Relaxed structures from a DFT study of chd adsorbed on Ir(211)

They can include metastable forms and reference structures, such as a clean host or a free molecule. Learned potentials proposed many of the starting structures, and made any amorphous part.

A slab (C6H8Ir72), relaxed in rev-vdW-DF2 with the first 36 atoms held:
86
Lattice="10.5678 0 0 -2.1136 10.3543 0 0 0 25" pbc="T T F"
Ir 9.511 0.863 6
Ir 7.397 2.589 6
Ir 5.284 4.314 6
Ir 3.17 6.04 6
Ir 1.057 7.766 6
Ir -1.057 9.492 6
Ir 3.523 0 6.788
Ir 1.409 1.726 6.788
Ir -0.705 3.451 6.788
Ir 7.75 5.177 6.788
Ir 5.636 6.903 6.788
Ir 3.523 8.629 6.788
Ir 5.988 0.863 7.575
Ir 3.875 2.589 7.575
Ir 1.761 4.314 7.575
Ir -0.352 6.04 7.575
Ir 8.102 7.766 7.575
Ir 5.988 9.492 7.575
Ir 0 0 8.363
Ir 8.454 1.726 8.363
Ir 6.341 3.451 8.363
Ir 4.227 5.177 8.363
Ir 2.114 6.903 8.363
Ir 0 8.629 8.363
Ir 2.466 0.863 9.151
Ir 0.352 2.589 9.151
Ir 8.806 4.314 9.151
Ir 6.693 6.04 9.151
Ir 4.579 7.766 9.151
Ir 2.466 9.492 9.151
Ir 7.045 0 9.938
Ir 4.932 1.726 9.938
Ir 2.818 3.451 9.938
Ir 0.705 5.177 9.938
Ir -1.409 6.903 9.938
Ir 7.045 8.629 9.938
Ir 9.494 0.843 10.723
Ir 7.379 2.57 10.717
Ir 5.27 4.295 10.715
Ir 3.156 6.023 10.719
Ir 1.041 7.747 10.715
Ir -1.072 9.469 10.716
Ir 1.393 1.702 11.451
Ir 9.842 3.43 11.453
Ir 7.731 5.157 11.454
Ir 5.617 6.882 11.459
Ir 3.507 8.607 11.458
Ir 1.393 10.331 11.452
Ir 6.016 0.851 12.284
Ir 3.887 2.59 12.255
Ir 1.767 4.322 12.251
Ir -0.354 6.052 12.256
Ir 8.082 7.79 12.287
Ir 5.995 9.5 12.301
Ir 0.007 0.007 13.112
Ir 8.46 1.731 13.13
Ir 6.348 3.453 13.143
Ir 4.228 5.169 13.148
Ir 2.106 6.902 13.147
Ir -0.001 8.634 13.145
Ir 2.45 0.854 13.772
Ir 0.349 2.585 13.774
Ir 8.8 4.297 13.777
Ir 6.686 6.013 13.775
Ir 4.547 7.723 13.758
Ir 2.437 9.478 13.771
Ir 4.849 1.672 14.493
Ir 2.759 3.378 14.499
Ir 0.644 5.107 14.501
Ir 9.121 6.812 14.497
Ir 7.024 8.564 14.581
Ir 4.851 10.309 14.584
H 10.336 0.786 15.853
C 7.257 0.525 16.648
H 8.632 2.182 16.598
C 6.241 8.622 16.627
C 7.534 9.234 16.588
C 5.029 9.454 16.599
C 9.839 0.376 16.75
H 8.373 8.62 16.93
H 4.083 8.97 16.852
H 6.368 1.07 16.983
C 8.559 1.179 17.047
H 6.136 7.59 16.971
H -0.005 0.534 17.569
H 8.482 1.34 18.14

A slab (C6H8Ir72), relaxed in rev-vdW-DF2 with the first 36 atoms held:
86
Lattice="10.5678 0 0 -2.1136 10.3543 0 0 0 25" pbc="T T F"
Ir 9.511 0.863 6
Ir 7.397 2.589 6
Ir 5.284 4.314 6
Ir 3.17 6.04 6
Ir 1.057 7.766 6
Ir -1.057 9.492 6
Ir 3.523 0 6.788
Ir 1.409 1.726 6.788
Ir -0.705 3.451 6.788
Ir 7.75 5.177 6.788
Ir 5.636 6.903 6.788
Ir 3.523 8.629 6.788
Ir 5.988 0.863 7.575
Ir 3.875 2.589 7.575
Ir 1.761 4.314 7.575
Ir -0.352 6.04 7.575
Ir 8.102 7.766 7.575
Ir 5.988 9.492 7.575
Ir 0 0 8.363
Ir 8.454 1.726 8.363
Ir 6.341 3.451 8.363
Ir 4.227 5.177 8.363
Ir 2.114 6.903 8.363
Ir 0 8.629 8.363
Ir 2.466 0.863 9.151
Ir 0.352 2.589 9.151
Ir 8.806 4.314 9.151
Ir 6.693 6.04 9.151
Ir 4.579 7.766 9.151
Ir 2.466 9.492 9.151
Ir 7.045 0 9.938
Ir 4.932 1.726 9.938
Ir 2.818 3.451 9.938
Ir 0.705 5.177 9.938
Ir -1.409 6.903 9.938
Ir 7.045 8.629 9.938
Ir 9.492 0.844 10.717
Ir 7.383 2.57 10.717
Ir 5.27 4.298 10.719
Ir 3.154 6.023 10.716
Ir 1.042 7.744 10.718
Ir -1.074 9.471 10.719
Ir 1.389 1.704 11.452
Ir 9.842 3.432 11.453
Ir 7.732 5.156 11.461
Ir 5.618 6.882 11.458
Ir 3.507 8.604 11.455
Ir 1.392 10.331 11.452
Ir 6.003 0.865 12.261
Ir 3.882 2.599 12.25
Ir 1.759 4.327 12.256
Ir -0.367 6.062 12.288
Ir 8.108 7.764 12.291
Ir 6.013 9.479 12.284
Ir 0.009 0.006 13.119
Ir 8.457 1.722 13.144
Ir 6.34 3.456 13.149
Ir 2.105 6.907 13.145
Ir 0.006 8.642 13.121
Ir 4.221 5.178 13.151
Ir 2.459 0.858 13.772
Ir 0.345 2.568 13.775
Ir 8.804 4.278 13.771
Ir 6.66 6.025 13.765
Ir 4.544 7.75 13.777
Ir 2.445 9.482 13.774
Ir 4.869 1.655 14.501
Ir 2.759 3.38 14.501
Ir 0.669 5.077 14.496
Ir 4.838 10.3 14.494
Ir 9.127 6.84 14.568
Ir 6.991 8.617 14.575
H 6.838 5.59 16.155
C 8.147 8.9 16.423
H 8.505 9.933 16.424
C -1.412 7.838 16.5
C 8.749 6.475 16.687
H -0.377 8.134 16.692
C 6.781 8.604 16.735
C 7.311 6.109 17.02
H 6.16 9.454 17.04
H -1.058 5.788 17.066
H 5.375 7.059 17.274
C 6.437 7.304 17.424
H 7.31 5.357 17.827
H 6.565 7.49 18.509

A slab (C6H8Ir72), relaxed in rev-vdW-DF2 with the first 36 atoms held:
86
Lattice="10.5678 0 0 -2.1136 10.3543 0 0 0 25" pbc="T T F"
Ir 9.511 0.863 6
Ir 7.397 2.589 6
Ir 5.284 4.314 6
Ir 3.17 6.04 6
Ir 1.057 7.766 6
Ir -1.057 9.492 6
Ir 3.523 0 6.788
Ir 1.409 1.726 6.788
Ir -0.705 3.451 6.788
Ir 7.75 5.177 6.788
Ir 5.636 6.903 6.788
Ir 3.523 8.629 6.788
Ir 5.988 0.863 7.575
Ir 3.875 2.589 7.575
Ir 1.761 4.314 7.575
Ir -0.352 6.04 7.575
Ir 8.102 7.766 7.575
Ir 5.988 9.492 7.575
Ir 0 0 8.363
Ir 8.454 1.726 8.363
Ir 6.341 3.451 8.363
Ir 4.227 5.177 8.363
Ir 2.114 6.903 8.363
Ir 0 8.629 8.363
Ir 2.466 0.863 9.151
Ir 0.352 2.589 9.151
Ir 8.806 4.314 9.151
Ir 6.693 6.04 9.151
Ir 4.579 7.766 9.151
Ir 2.466 9.492 9.151
Ir 7.045 0 9.938
Ir 4.932 1.726 9.938
Ir 2.818 3.451 9.938
Ir 0.705 5.177 9.938
Ir -1.409 6.903 9.938
Ir 7.045 8.629 9.938
Ir 9.497 0.847 10.723
Ir 7.382 2.567 10.726
Ir 5.272 4.295 10.722
Ir 3.155 6.024 10.714
Ir 1.044 7.751 10.72
Ir -1.067 9.479 10.721
Ir 1.401 1.695 11.48
Ir 9.849 3.426 11.456
Ir 7.734 5.155 11.452
Ir 5.614 6.873 11.456
Ir 3.501 8.613 11.453
Ir 1.383 10.34 11.479
Ir 5.972 0.891 12.287
Ir 3.875 2.591 12.269
Ir 1.773 4.317 12.252
Ir -0.344 6.044 12.258
Ir 8.108 7.775 12.254
Ir 5.987 9.503 12.255
Ir 6.335 3.458 13.147
Ir 4.229 5.166 13.139
Ir 2.119 6.891 13.146
Ir -0.001 8.625 13.135
Ir 8.452 10.348 13.136
Ir 8.452 1.731 13.157
Ir 0.333 2.587 13.771
Ir 8.791 4.3 13.778
Ir 6.685 6.031 13.774
Ir 4.571 7.743 13.776
Ir 2.482 9.439 13.755
Ir 2.44 0.845 13.893
Ir 2.755 3.437 14.543
Ir 0.627 5.125 14.495
Ir 9.095 6.829 14.502
Ir 6.985 8.555 14.501
Ir 4.903 10.259 14.499
Ir 4.877 1.63 14.572
C 2.525 0.556 16.051
H 0.274 9.824 16.134
H 0.527 1.404 16.199
C 3.927 0.954 16.41
C 4.212 2.345 16.602
C 3.067 3.285 16.61
C 1.432 1.312 16.828
H 4.579 0.204 16.866
H 3.339 4.29 16.967
H 5.151 2.653 17.074
C 1.862 2.7 17.346
H 1.017 3.404 17.312
H 1.129 0.682 17.683
H 2.155 2.611 18.41
